Relaxed structures from a DFT study of the etch step (*CH2)(*O)2SiF + HF(g) + H2O(g) → (*CH2)(*O)SiF2 + *OH + H2O(g) (HF breaking the Si-O back bond, with H2O as the proton's relay; CH2 in place of one of the site's O neighbours) on α-cristobalite SiO2(101) with 4.9 single silanols per nm²

They can include metastable forms, forms that only their symmetry keeps from distorting, and reference structures, such as a clean host or a free molecule. Many lattices were held, and may come from another functional. Learned potentials proposed many of the starting structures, and made any amorphous part.

A slab (1 C, 2 F, 20 H, 63 O and 32 Si atoms), relaxed in r2SCAN+rVV10 with the first 40 atoms held:
118
Lattice="12.8567 0 0 -2.0524 12.6918 0 0 0 25" pbc="T T F"
H 7.08 2.814 6
H 3.353 5.987 6
H -0.375 9.16 6
H 8.755 12.333 6
H 1.73 0.184 6.474
H 10.859 3.357 6.474
H 7.132 6.53 6.474
H 3.405 9.703 6.474
O 5.86 1.102 7.332
O 2.133 4.275 7.332
O 11.262 7.448 7.332
O 7.535 10.621 7.332
Si 6.589 2.542 7.355
Si 2.862 5.715 7.355
Si -0.866 8.888 7.355
Si 8.264 12.061 7.355
Si 2.254 0.295 7.843
O 9.267 0.518 7.774
Si 11.383 3.467 7.843
O 5.539 3.691 7.774
Si 7.656 6.64 7.843
O 1.812 6.864 7.774
Si 3.929 9.813 7.843
O 10.941 10.037 7.774
O 0 2.816 7.898
O 9.129 5.989 7.898
O 5.402 9.162 7.898
O 1.675 12.335 7.898
Si 5.232 0.017 8.345
O 2.383 1.84 8.29
Si 1.505 3.19 8.345
O 11.512 5.013 8.29
Si 10.634 6.363 8.345
O 7.785 8.186 8.29
Si 6.907 9.536 8.345
O 4.058 11.358 8.29
O 7.806 2.577 8.414
O 4.078 5.75 8.414
O 0.351 8.923 8.414
O 9.481 12.096 8.414
Si 5.38 4.896 8.842
Si 1.65 8.065 8.85
Si 10.779 11.238 8.849
Si 9.102 1.712 8.861
O 10.405 2.671 8.866
O 6.681 5.851 8.867
O 2.955 9.019 8.867
O -0.773 12.192 8.866
O 5.228 0.643 9.835
O 1.57 3.855 9.814
O 10.651 7.021 9.819
O 6.933 10.165 9.83
O 5.198 4.315 10.336
O 1.448 7.477 10.341
O 10.574 10.653 10.339
O 8.895 1.125 10.36
O 0.17 2.156 11.194
Si 4.57 0.394 11.287
Si 0.92 3.586 11.261
O 9.203 5.425 11.295
Si 10.025 6.822 11.289
O 5.521 8.502 11.294
Si 6.299 9.924 11.287
O 1.758 11.657 11.282
O 3.577 1.613 11.649
O -0.121 4.773 11.601
O 9.033 8.04 11.645
O 5.26 11.116 11.621
Si 9.484 1.364 11.863
Si 5.722 4.498 11.851
Si 1.976 7.656 11.86
Si -1.737 10.856 11.851
O 10.969 0.724 11.976
O 3.453 7.018 12.028
O -0.295 10.154 12.022
O 9.651 2.967 12.106
O 7.193 3.853 12.052
O -1.546 12.422 12.199
Si 12.503 1.092 12.299
Si 8.731 4.27 12.315
O 5.856 6.055 12.277
O 2.117 9.219 12.255
O 5.745 0.391 12.401
O 2.062 3.597 12.406
O 11.218 6.797 12.376
Si 4.982 7.41 12.363
O 7.457 9.978 12.41
Si 1.224 10.569 12.369
Si -0.344 5.903 12.744
Si 3.393 2.758 12.791
O 4.678 3.749 12.82
O 0.953 6.87 12.837
Si 8.804 9.158 12.804
Si 4.987 12.204 12.789
O 10.065 10.163 12.858
C 8.453 0.59 13.196
H 9.152 0.024 13.824
H 8.037 1.385 13.831
O -0.204 1.753 13.783
O 8.828 4.79 13.866
O 5.217 7.949 13.886
O 1.281 11.174 13.869
H 4.812 8.784 14.144
F 4.55 11.334 14.072
H 0.635 1.598 14.236
H 9.704 5.028 14.206
O -0.719 5.192 14.159
O 3.147 2.142 14.262
H -0.332 4.327 14.335
O 8.628 8.499 14.269
H 2.135 11.399 14.251
H 7.748 8.171 14.483
H 3.969 1.972 14.759
H 7.366 4.574 14.891
H 5.883 5.02 14.998
F 5.73 2.039 15.136
H 6.04 2.972 15.202
O 6.518 4.381 15.342

A slab (1 C, 2 F, 20 H, 63 O and 32 Si atoms), relaxed in r2SCAN+rVV10 with the first 40 atoms held:
118
Lattice="12.8567 0 0 -2.0524 12.6918 0 0 0 25" pbc="T T F"
H 7.08 2.814 6
H 3.353 5.987 6
H -0.375 9.16 6
H 8.755 12.333 6
H 1.73 0.184 6.474
H 10.859 3.357 6.474
H 7.132 6.53 6.474
H 3.405 9.703 6.474
O 5.86 1.102 7.332
O 2.133 4.275 7.332
O 11.262 7.448 7.332
O 7.535 10.621 7.332
Si 6.589 2.542 7.355
Si 2.862 5.715 7.355
Si -0.866 8.888 7.355
Si 8.264 12.061 7.355
Si 2.254 0.295 7.843
O 9.267 0.518 7.774
Si 11.383 3.467 7.843
O 5.539 3.691 7.774
Si 7.656 6.64 7.843
O 1.812 6.864 7.774
Si 3.929 9.813 7.843
O 10.941 10.037 7.774
O 0 2.816 7.898
O 9.129 5.989 7.898
O 5.402 9.162 7.898
O 1.675 12.335 7.898
Si 5.232 0.017 8.345
O 2.383 1.84 8.29
Si 1.505 3.19 8.345
O 11.512 5.013 8.29
Si 10.634 6.363 8.345
O 7.785 8.186 8.29
Si 6.907 9.536 8.345
O 4.058 11.358 8.29
O 7.806 2.577 8.414
O 4.078 5.75 8.414
O 0.351 8.923 8.414
O 9.481 12.096 8.414
Si 5.381 4.892 8.849
Si 10.78 11.24 8.844
Si 9.096 1.707 8.869
O 10.407 2.662 8.868
O 6.68 5.852 8.866
Si 1.653 8.066 8.853
O 2.954 9.024 8.866
O -0.773 12.195 8.869
O 5.237 0.684 9.811
O 1.556 3.841 9.818
O 10.69 7.011 9.82
O 6.871 10.22 9.808
O 5.216 4.3 10.344
O 10.579 10.662 10.337
O 8.868 1.107 10.364
O 1.488 7.496 10.356
Si 4.704 0.508 11.315
O 0.183 2.173 11.289
Si 0.923 3.608 11.273
O 9.321 5.333 11.268
Si 10.089 6.753 11.292
O 5.683 8.446 11.319
Si 6.408 9.889 11.308
O 2.057 11.704 11.447
O -0.107 4.793 11.614
O 3.53 1.589 11.658
O 9.066 7.935 11.668
Si -1.65 10.845 11.816
O 10.962 0.635 11.895
Si 9.477 1.309 11.86
Si 5.78 4.467 11.854
Si 2.053 7.671 11.867
O -0.15 10.265 11.861
O 5.362 10.992 11.903
O 7.254 3.833 12.027
O 3.535 7.045 12.013
O 9.687 2.897 12.136
O -1.549 12.407 12.239
O 5.978 0.811 12.271
Si 12.464 1.054 12.295
Si 8.793 4.23 12.334
O 5.892 6.012 12.287
O 2.183 9.225 12.294
O 7.696 10 12.268
O 2.099 3.669 12.385
O 11.28 6.806 12.386
Si 5.07 7.392 12.391
Si 1.337 10.601 12.388
Si 3.4 2.788 12.742
O 4.734 3.684 12.816
Si -0.278 5.929 12.761
O 1.034 6.871 12.84
Si 8.944 9.108 12.781
O 10.264 10.039 12.848
H 5.858 1.229 13.16
C 8.549 0.614 13.323
Si 5.503 11.766 13.318
H 7.924 1.433 13.695
O -0.262 1.722 13.789
O 8.905 4.796 13.849
O 5.285 7.928 13.908
O 1.233 11.147 13.917
H 9.338 0.475 14.076
H 5.356 8.868 14.109
F 4.089 11.76 14.095
H 9.787 5.009 14.18
O -0.625 5.233 14.191
O 3.238 2.19 14.258
O 8.723 8.532 14.273
F 6.213 10.734 14.339
H 2.538 1.541 14.386
H -0.159 4.42 14.41
H 7.957 7.969 14.425
H 2.083 11.269 14.353
H 12.341 1.167 14.532
O 5.902 1.784 14.814
H 4.978 2.073 14.912
H 5.966 0.988 15.354

A slab (1 C, 2 F, 20 H, 63 O and 32 Si atoms), relaxed in r2SCAN+rVV10 with the first 40 atoms held:
118
Lattice="12.8567 0 0 -2.0524 12.6918 0 0 0 25" pbc="T T F"
H 7.08 2.814 6
H 3.353 5.987 6
H -0.375 9.16 6
H 8.755 12.333 6
H 1.73 0.184 6.474
H 10.859 3.357 6.474
H 7.132 6.53 6.474
H 3.405 9.703 6.474
O 5.86 1.102 7.332
O 2.133 4.275 7.332
O 11.262 7.448 7.332
O 7.535 10.621 7.332
Si 6.589 2.542 7.355
Si 2.862 5.715 7.355
Si -0.866 8.888 7.355
Si 8.264 12.061 7.355
Si 2.254 0.295 7.843
O 9.267 0.518 7.774
Si 11.383 3.467 7.843
O 5.539 3.691 7.774
Si 7.656 6.64 7.843
O 1.812 6.864 7.774
Si 3.929 9.813 7.843
O 10.941 10.037 7.774
O 0 2.816 7.898
O 9.129 5.989 7.898
O 5.402 9.162 7.898
O 1.675 12.335 7.898
Si 5.232 0.017 8.345
O 2.383 1.84 8.29
Si 1.505 3.19 8.345
O 11.512 5.013 8.29
Si 10.634 6.363 8.345
O 7.785 8.186 8.29
Si 6.907 9.536 8.345
O 4.058 11.358 8.29
O 7.806 2.577 8.414
O 4.078 5.75 8.414
O 0.351 8.923 8.414
O 9.481 12.096 8.414
Si 5.378 4.893 8.841
Si 10.778 11.239 8.848
Si 9.102 1.714 8.861
O 10.407 2.672 8.865
O 6.679 5.85 8.868
Si 1.649 8.065 8.854
O 2.956 9.018 8.867
O -0.772 12.19 8.866
O 5.247 0.634 9.838
O 1.575 3.857 9.812
O 10.653 7.022 9.819
O 6.937 10.145 9.838
O 5.182 4.286 10.322
O 10.55 10.674 10.342
O 8.9 1.141 10.364
O 1.448 7.502 10.356
O 0.203 2.133 11.185
Si 4.596 0.367 11.288
Si 0.939 3.571 11.262
O 9.189 5.425 11.277
Si 10.022 6.813 11.286
O 5.505 8.523 11.345
Si 6.306 9.932 11.301
O 1.777 11.635 11.278
O 3.568 1.563 11.642
O -0.116 4.741 11.615
O 9.039 8.037 11.649
O 5.289 11.145 11.609
Si 5.719 4.471 11.832
Si -1.739 10.854 11.846
Si 9.492 1.385 11.865
Si 1.953 7.662 11.887
O 10.976 0.737 11.968
O 7.192 3.834 12.017
O -0.296 10.149 11.966
O 9.662 2.986 12.119
O 3.435 7.031 12.051
O 5.845 6.039 12.211
O -1.543 12.416 12.235
Si 12.509 1.093 12.299
Si 8.717 4.277 12.308
O 2.074 9.211 12.339
O 5.756 0.381 12.418
O 2.089 3.574 12.399
O 11.211 6.767 12.376
Si 4.974 7.386 12.363
O 7.467 9.973 12.423
Si 1.209 10.579 12.379
Si 3.414 2.716 12.775
O 4.694 3.706 12.81
Si -0.353 5.872 12.753
O 0.938 6.845 12.844
Si 8.814 9.152 12.81
Si 5.012 12.205 12.804
O 10.077 10.154 12.861
C 8.462 0.621 13.198
H 9.16 0.069 13.841
H 8.045 1.426 13.817
O -0.214 1.781 13.775
O 8.762 4.822 13.851
O 5.246 7.822 13.921
O 1.316 11.186 13.872
H 1.241 12.133 14.033
F 4.662 11.326 14.09
H 0.626 1.656 14.234
O 3.22 2.009 14.219
H 9.622 5.075 14.216
O -0.724 5.161 14.167
H -0.405 4.261 14.302
O 8.65 8.489 14.275
H 4.805 8.606 14.266
H 7.767 8.195 14.519
H 7.163 5.137 14.805
H 3.785 2.394 14.922
H 5.897 6.048 14.868
O 6.318 5.276 15.272
H 5.463 4.071 15.569
F 4.935 3.29 15.84

A slab (1 C, 2 F, 20 H, 63 O and 32 Si atoms), relaxed in r2SCAN+rVV10 with the first 40 atoms held:
118
Lattice="12.8567 0 0 -2.0524 12.6918 0 0 0 25" pbc="T T F"
H 7.08 2.814 6
H 3.353 5.987 6
H -0.375 9.16 6
H 8.755 12.333 6
H 1.73 0.184 6.474
H 10.859 3.357 6.474
H 7.132 6.53 6.474
H 3.405 9.703 6.474
O 5.86 1.102 7.332
O 2.133 4.275 7.332
O 11.262 7.448 7.332
O 7.535 10.621 7.332
Si 6.589 2.542 7.355
Si 2.862 5.715 7.355
Si -0.866 8.888 7.355
Si 8.264 12.061 7.355
Si 2.254 0.295 7.843
O 9.267 0.518 7.774
Si 11.383 3.467 7.843
O 5.539 3.691 7.774
Si 7.656 6.64 7.843
O 1.812 6.864 7.774
Si 3.929 9.813 7.843
O 10.941 10.037 7.774
O 0 2.816 7.898
O 9.129 5.989 7.898
O 5.402 9.162 7.898
O 1.675 12.335 7.898
Si 5.232 0.017 8.345
O 2.383 1.84 8.29
Si 1.505 3.19 8.345
O 11.512 5.013 8.29
Si 10.634 6.363 8.345
O 7.785 8.186 8.29
Si 6.907 9.536 8.345
O 4.058 11.358 8.29
O 7.806 2.577 8.414
O 4.078 5.75 8.414
O 0.351 8.923 8.414
O 9.481 12.096 8.414
Si 5.377 4.893 8.849
Si 10.779 11.239 8.847
Si 9.101 1.714 8.858
O 10.407 2.67 8.866
O 6.681 5.847 8.867
Si 1.649 8.064 8.852
O 2.954 9.02 8.869
O -0.771 12.192 8.867
O 5.238 0.635 9.837
O 1.585 3.874 9.802
O 10.657 7.008 9.824
O 6.932 10.171 9.83
O 5.179 4.31 10.343
O 1.445 7.49 10.35
O 10.571 10.665 10.34
O 8.889 1.12 10.351
O 0.267 2.144 11.206
Si 4.634 0.371 11.307
Si 0.978 3.593 11.261
O 9.285 5.374 11.337
Si 10.067 6.784 11.308
O 5.598 8.431 11.266
Si 6.334 9.872 11.294
O 1.836 11.627 11.325
O -0.087 4.744 11.633
O 3.601 1.553 11.684
O 9.063 7.99 11.676
O 5.254 11.014 11.688
O 11.035 0.701 11.845
Si 9.535 1.324 11.834
Si 5.772 4.455 11.843
Si -1.714 10.845 11.843
O 7.243 3.803 11.939
Si 2.007 7.626 11.862
O 3.49 7.001 11.97
O -0.267 10.134 11.967
O 9.682 2.912 12.152
O -1.51 12.401 12.237
Si 12.542 1.077 12.275
Si 8.756 4.226 12.341
O 5.881 6.005 12.287
Si 5.019 7.367 12.347
O 2.116 9.178 12.321
O 5.845 0.406 12.382
O 2.157 3.628 12.368
O 11.285 6.798 12.369
O 7.507 9.942 12.401
Si 1.245 10.542 12.367
Si 3.449 2.748 12.769
O 4.779 3.651 12.836
Si -0.3 5.884 12.768
Si 8.849 9.126 12.816
Si 5.055 12.176 12.795
O 1.021 6.814 12.854
O 10.109 10.138 12.859
C 8.582 0.477 13.169
H 7.239 12.512 13.687
O -0.138 1.67 13.784
O 1.352 11.245 13.83
H 8.277 1.244 13.893
O 8.88 4.804 13.854
O 5.209 7.949 13.854
H 12.421 2.571 13.966
H 4.807 8.794 14.077
O -0.586 5.148 14.19
F 4.605 11.433 14.153
O 3.255 2.147 14.276
O 8.71 8.514 14.303
H 2.398 1.743 14.463
H 8.392 4.281 14.511
H 11.365 5.234 14.511
H 7.939 7.967 14.486
H 1.089 10.733 14.599
H 4.715 1.579 15.119
F 7.422 2.854 15.137
H 5.728 0.407 15.226
H 6.645 2.254 15.293
O 5.56 1.307 15.535

A slab (1 C, 2 F, 20 H, 63 O and 32 Si atoms), relaxed in r2SCAN+rVV10 with the first 40 atoms held:
118
Lattice="12.8567 0 0 -2.0524 12.6918 0 0 0 25" pbc="T T F"
H 7.08 2.814 6
H 3.353 5.987 6
H -0.375 9.16 6
H 8.755 12.333 6
H 1.73 0.184 6.474
H 10.859 3.357 6.474
H 7.132 6.53 6.474
H 3.405 9.703 6.474
O 5.86 1.102 7.332
O 2.133 4.275 7.332
O 11.262 7.448 7.332
O 7.535 10.621 7.332
Si 6.589 2.542 7.355
Si 2.862 5.715 7.355
Si -0.866 8.888 7.355
Si 8.264 12.061 7.355
Si 2.254 0.295 7.843
O 9.267 0.518 7.774
Si 11.383 3.467 7.843
O 5.539 3.691 7.774
Si 7.656 6.64 7.843
O 1.812 6.864 7.774
Si 3.929 9.813 7.843
O 10.941 10.037 7.774
O 0 2.816 7.898
O 9.129 5.989 7.898
O 5.402 9.162 7.898
O 1.675 12.335 7.898
Si 5.232 0.017 8.345
O 2.383 1.84 8.29
Si 1.505 3.19 8.345
O 11.512 5.013 8.29
Si 10.634 6.363 8.345
O 7.785 8.186 8.29
Si 6.907 9.536 8.345
O 4.058 11.358 8.29
O 7.806 2.577 8.414
O 4.078 5.75 8.414
O 0.351 8.923 8.414
O 9.481 12.096 8.414
Si 9.104 1.714 8.859
O 10.407 2.672 8.866
Si 5.377 4.891 8.85
O 6.68 5.847 8.868
Si 1.65 8.064 8.856
O 2.954 9.019 8.866
Si 10.779 11.238 8.85
O -0.773 12.192 8.866
O 5.227 0.647 9.832
O 1.561 3.903 9.786
O 10.668 7.025 9.816
O 6.908 10.164 9.832
O 5.201 4.288 10.347
O 10.563 10.669 10.345
O 8.909 1.134 10.361
O 1.457 7.487 10.354
O 0.271 2.168 11.203
Si 0.94 3.637 11.24
O 9.158 5.431 11.234
Si 4.586 0.409 11.292
Si 9.997 6.815 11.261
O 5.515 8.503 11.32
Si 6.264 9.937 11.292
O 1.783 11.672 11.323
O 3.568 1.618 11.64
O -0.145 4.777 11.598
O 9.018 8.048 11.602
O 5.233 11.137 11.623
Si 9.506 1.393 11.858
Si 5.722 4.501 11.862
Si 1.951 7.68 11.888
Si -1.752 10.87 11.859
O 11.011 0.8 11.962
O -0.308 10.178 12.025
O 9.643 2.996 12.107
O 7.195 3.887 12.123
O 3.42 7.044 12.094
O 5.804 6.057 12.247
O -1.555 12.431 12.225
Si 12.544 1.132 12.307
O 2.136 3.735 12.328
Si 8.743 4.312 12.33
O 2.076 9.238 12.284
O 5.777 0.47 12.393
O 11.159 6.779 12.386
Si 4.955 7.43 12.407
O 7.445 10.012 12.398
Si 1.207 10.596 12.404
Si -0.38 5.907 12.739
Si 3.359 2.774 12.756
O 0.899 6.887 12.836
Si 8.772 9.16 12.757
Si 4.999 12.238 12.791
O 4.735 3.66 12.864
O 10.04 10.158 12.851
C 8.509 0.573 13.18
H 7.158 12.63 13.735
O -0.149 1.815 13.781
O 8.962 4.901 13.835
H 8.162 1.34 13.882
O 5.09 8.005 13.911
O 1.215 11.22 13.892
H 9.884 4.918 14.135
O -0.756 5.176 14.149
F 4.556 11.442 14.1
H 0.747 1.775 14.151
O 2.913 2.174 14.188
H 5.861 2.896 14.208
H 5.971 8.234 14.231
O 8.424 8.448 14.178
H -0.372 4.304 14.305
H 2.03 11.504 14.323
H 8.894 7.642 14.41
H 3.441 1.484 14.636
O 6.264 2.398 14.946
H 5.352 1.256 15.297
F 4.657 0.576 15.427
H 6.413 3.042 15.647

A slab (1 C, 2 F, 20 H, 63 O and 32 Si atoms), relaxed in r2SCAN+rVV10 with the first 40 atoms held:
118
Lattice="12.8567 0 0 -2.0524 12.6918 0 0 0 25" pbc="T T F"
H 7.08 2.814 6
H 3.353 5.987 6
H -0.375 9.16 6
H 8.755 12.333 6
H 1.73 0.184 6.474
H 10.859 3.357 6.474
H 7.132 6.53 6.474
H 3.405 9.703 6.474
O 5.86 1.102 7.332
O 2.133 4.275 7.332
O 11.262 7.448 7.332
O 7.535 10.621 7.332
Si 6.589 2.542 7.355
Si 2.862 5.715 7.355
Si -0.866 8.888 7.355
Si 8.264 12.061 7.355
Si 2.254 0.295 7.843
O 9.267 0.518 7.774
Si 11.383 3.467 7.843
O 5.539 3.691 7.774
Si 7.656 6.64 7.843
O 1.812 6.864 7.774
Si 3.929 9.813 7.843
O 10.941 10.037 7.774
O 0 2.816 7.898
O 9.129 5.989 7.898
O 5.402 9.162 7.898
O 1.675 12.335 7.898
Si 5.232 0.017 8.345
O 2.383 1.84 8.29
Si 1.505 3.19 8.345
O 11.512 5.013 8.29
Si 10.634 6.363 8.345
O 7.785 8.186 8.29
Si 6.907 9.536 8.345
O 4.058 11.358 8.29
O 7.806 2.577 8.414
O 4.078 5.75 8.414
O 0.351 8.923 8.414
O 9.481 12.096 8.414
Si 5.381 4.894 8.847
Si 10.779 11.238 8.849
Si 9.102 1.712 8.859
O 10.405 2.671 8.866
O 6.681 5.853 8.865
Si 1.65 8.065 8.851
O 2.954 9.019 8.867
O -0.773 12.192 8.866
O 5.222 0.639 9.838
O 1.564 3.857 9.813
O 10.648 7.024 9.818
O 6.93 10.174 9.825
O 5.219 4.312 10.344
O 1.448 7.48 10.343
O 10.567 10.655 10.34
O 8.894 1.119 10.355
O 0.15 2.168 11.196
Si 4.55 0.403 11.286
Si 0.905 3.597 11.257
O 9.174 5.448 11.289
Si 10.006 6.838 11.282
O 5.484 8.531 11.281
Si 6.276 9.943 11.274
O 1.732 11.668 11.286
O 3.559 1.626 11.639
O -0.135 4.788 11.59
O 9.021 8.064 11.629
O 5.249 11.149 11.598
Si 9.473 1.377 11.857
Si 5.717 4.519 11.87
Si 1.962 7.668 11.867
Si -1.757 10.864 11.855
O 10.955 0.734 11.996
O -0.318 10.16 12.038
O 9.645 2.982 12.071
O 7.187 3.877 12.108
O 3.437 7.035 12.054
O 5.847 6.086 12.248
O -1.56 12.432 12.196
Si 12.492 1.103 12.304
Si 8.733 4.285 12.315
O 2.094 9.232 12.257
O 5.717 0.398 12.413
O 2.044 3.61 12.405
O 11.193 6.805 12.376
Si 4.971 7.434 12.363
O 7.432 9.995 12.401
Si 1.202 10.581 12.375
Si -0.365 5.914 12.734
Si 3.379 2.773 12.783
O 4.664 3.755 12.815
O 0.929 6.882 12.837
Si 8.777 9.173 12.793
Si 4.973 12.221 12.779
O 10.038 10.179 12.86
C 8.426 0.625 13.191
H 9.118 0.075 13.84
H 7.995 1.429 13.802
O -0.202 1.761 13.788
O 8.905 4.786 13.868
O 5.23 8.001 13.871
O 1.261 11.185 13.875
O -0.749 5.19 14.144
H 4.83 8.845 14.108
F 4.56 11.335 14.059
H 0.651 1.623 14.22
O 3.126 2.144 14.249
H 9.805 4.992 14.166
H 2.108 11.467 14.232
H -0.343 4.332 14.319
O 8.578 8.502 14.251
H 7.684 8.189 14.433
H 3.936 2.006 14.773
H 7.489 4.511 14.888
F 5.651 2.042 15.294
H 6.038 2.943 15.288
O 6.61 4.329 15.284
H 6.578 4.799 16.122

A slab (1 C, 2 F, 18 H, 62 O and 32 Si atoms), relaxed in r2SCAN+rVV10 with the first 40 atoms held:
115
Lattice="12.8567 0 0 -2.0524 12.6918 0 0 0 25" pbc="T T F"
H 7.08 2.814 6
H 3.353 5.987 6
H -0.375 9.16 6
H 8.755 12.333 6
H 1.73 0.184 6.474
H 10.859 3.357 6.474
H 7.132 6.53 6.474
H 3.405 9.703 6.474
O 5.86 1.102 7.332
O 2.133 4.275 7.332
O 11.262 7.448 7.332
O 7.535 10.621 7.332
Si 6.589 2.542 7.355
Si 2.862 5.715 7.355
Si -0.866 8.888 7.355
Si 8.264 12.061 7.355
Si 2.254 0.295 7.843
O 9.267 0.518 7.774
Si 11.383 3.467 7.843
O 5.539 3.691 7.774
Si 7.656 6.64 7.843
O 1.812 6.864 7.774
Si 3.929 9.813 7.843
O 10.941 10.037 7.774
O 0 2.816 7.898
O 9.129 5.989 7.898
O 5.402 9.162 7.898
O 1.675 12.335 7.898
Si 5.232 0.017 8.345
O 2.383 1.84 8.29
Si 1.505 3.19 8.345
O 11.512 5.013 8.29
Si 10.634 6.363 8.345
O 7.785 8.186 8.29
Si 6.907 9.536 8.345
O 4.058 11.358 8.29
O 7.806 2.577 8.414
O 4.078 5.75 8.414
O 0.351 8.923 8.414
O 9.481 12.096 8.414
Si 9.099 1.714 8.863
O 10.407 2.665 8.869
Si 5.378 4.892 8.854
O 6.679 5.849 8.863
Si 1.65 8.065 8.854
O 2.953 9.023 8.864
Si 10.781 11.239 8.852
O -0.771 12.193 8.864
O 5.275 0.634 9.838
O 1.55 3.894 9.793
O 10.649 7.027 9.815
O 6.939 10.154 9.829
O 5.2 4.296 10.345
O 8.858 1.127 10.366
O 1.45 7.499 10.353
O 10.593 10.676 10.353
H 5.221 11.86 10.842
O 0.135 2.225 11.176
Si 0.865 3.666 11.228
O 9.086 5.475 11.232
Si 4.538 0.487 11.266
Si 9.947 6.846 11.252
O 5.485 8.505 11.328
Si 6.225 9.938 11.263
O 1.757 11.739 11.315
O 3.467 1.682 11.49
O -0.184 4.852 11.545
O 5.14 11.131 11.47
O 8.986 8.102 11.57
Si 9.425 1.434 11.874
Si 5.661 4.506 11.887
Si 1.92 7.711 11.892
Si 11.072 10.927 11.882
O 10.922 0.827 11.997
O 9.574 3.035 12.095
O 7.139 3.9 12.147
O 3.381 7.077 12.127
O -0.325 10.291 12.138
O -1.625 12.5 12.217
Si 12.455 1.189 12.303
Si 8.677 4.357 12.338
O 5.76 6.068 12.26
O 2.042 9.278 12.264
O 5.666 0.687 12.398
O 2.011 3.712 12.37
O 11.103 6.816 12.386
Si 4.925 7.442 12.425
O 7.381 10.042 12.396
Si 1.222 10.659 12.409
Si 3.291 2.773 12.689
Si -0.427 5.949 12.718
Si 8.722 9.197 12.74
O 4.606 3.701 12.814
O 0.843 6.944 12.831
O 9.983 10.209 12.843
C 8.492 0.597 13.23
H 6.743 12.236 13.169
Si 6.708 0.591 13.61
O -0.217 1.881 13.77
O 8.934 4.96 13.827
O 5.068 8.044 13.919
O 1.411 11.314 13.89
H 8.982 0.986 14.136
H 0.684 1.835 14.127
O 2.886 2.019 14.076
H 9.856 4.957 14.126
O -0.787 5.188 14.114
O 8.388 8.464 14.152
H 3.302 1.177 14.292
H -0.406 4.313 14.256
H 5.959 8.21 14.251
H 2.269 11.177 14.309
H 8.825 7.63 14.354
F 4.278 11.966 14.432
F 6.366 1.78 14.599

A slab (1 C, 2 F, 18 H, 62 O and 32 Si atoms), relaxed in r2SCAN+rVV10 with the first 40 atoms held:
115
Lattice="12.8567 0 0 -2.0524 12.6918 0 0 0 25" pbc="T T F"
H 7.08 2.814 6
H 3.353 5.987 6
H -0.375 9.16 6
H 8.755 12.333 6
H 1.73 0.184 6.474
H 10.859 3.357 6.474
H 7.132 6.53 6.474
H 3.405 9.703 6.474
O 5.86 1.102 7.332
O 2.133 4.275 7.332
O 11.262 7.448 7.332
O 7.535 10.621 7.332
Si 6.589 2.542 7.355
Si 2.862 5.715 7.355
Si -0.866 8.888 7.355
Si 8.264 12.061 7.355
Si 2.254 0.295 7.843
O 9.267 0.518 7.774
Si 11.383 3.467 7.843
O 5.539 3.691 7.774
Si 7.656 6.64 7.843
O 1.812 6.864 7.774
Si 3.929 9.813 7.843
O 10.941 10.037 7.774
O 0 2.816 7.898
O 9.129 5.989 7.898
O 5.402 9.162 7.898
O 1.675 12.335 7.898
Si 5.232 0.017 8.345
O 2.383 1.84 8.29
Si 1.505 3.19 8.345
O 11.512 5.013 8.29
Si 10.634 6.363 8.345
O 7.785 8.186 8.29
Si 6.907 9.536 8.345
O 4.058 11.358 8.29
O 7.806 2.577 8.414
O 4.078 5.75 8.414
O 0.351 8.923 8.414
O 9.481 12.096 8.414
Si 10.781 11.239 8.849
Si 9.1 1.713 8.866
O 10.407 2.668 8.865
Si 5.381 4.892 8.85
O 6.68 5.85 8.864
Si 1.65 8.063 8.852
O 2.953 9.026 8.875
O -0.77 12.192 8.867
O 5.213 0.653 9.829
O 1.56 3.876 9.803
O 10.663 7.022 9.817
O 6.912 10.162 9.829
O 5.213 4.293 10.342
O 1.454 7.472 10.341
O 10.591 10.662 10.345
O 8.884 1.146 10.37
O 0.17 2.179 11.188
Si 0.893 3.622 11.242
O 9.163 5.413 11.234
O 5.587 8.367 11.239
Si 4.572 0.482 11.293
Si 9.988 6.806 11.261
Si 6.236 9.852 11.263
O 1.904 11.68 11.411
H 4.177 10.639 11.47
O 3.45 1.614 11.581
O -0.158 4.803 11.572
O 9.002 8.037 11.597
O 5.082 10.94 11.618
Si 9.464 1.388 11.874
Si 5.718 4.457 11.874
Si 1.966 7.658 11.867
Si -1.75 10.882 11.864
O 10.96 0.766 11.974
O 7.195 3.843 12.102
O 3.434 7.018 12.06
O -0.28 10.239 12.056
O 9.632 2.981 12.158
O 2.112 9.229 12.23
O -1.58 12.447 12.226
Si 12.487 1.131 12.302
Si 8.727 4.306 12.34
O 5.819 6.002 12.307
O 5.745 0.737 12.364
O 2.037 3.665 12.387
O 11.156 6.794 12.384
Si 4.978 7.375 12.379
O 7.416 10.011 12.364
Si 1.25 10.587 12.431
Si 3.33 2.761 12.735
Si -0.383 5.919 12.729
Si 8.749 9.164 12.737
O 4.669 3.656 12.804
O 0.903 6.899 12.826
O 10.031 10.153 12.832
H 6.765 12.157 13.118
C 8.541 0.522 13.222
Si 6.758 0.544 13.584
O -0.204 1.811 13.778
O 8.935 4.939 13.827
O 5.081 8.06 13.84
O 1.33 11.125 13.954
H 9.05 0.865 14.136
O -0.74 5.185 14.14
H 0.658 1.686 14.199
O 2.999 2.112 14.189
H 9.846 4.926 14.155
H 5.962 8.231 14.196
O 8.395 8.465 14.162
H -0.345 4.32 14.298
H 8.814 7.625 14.373
H 2.206 11.169 14.356
F 4.255 11.91 14.355
F 6.415 1.701 14.623
H 3.735 1.827 14.739
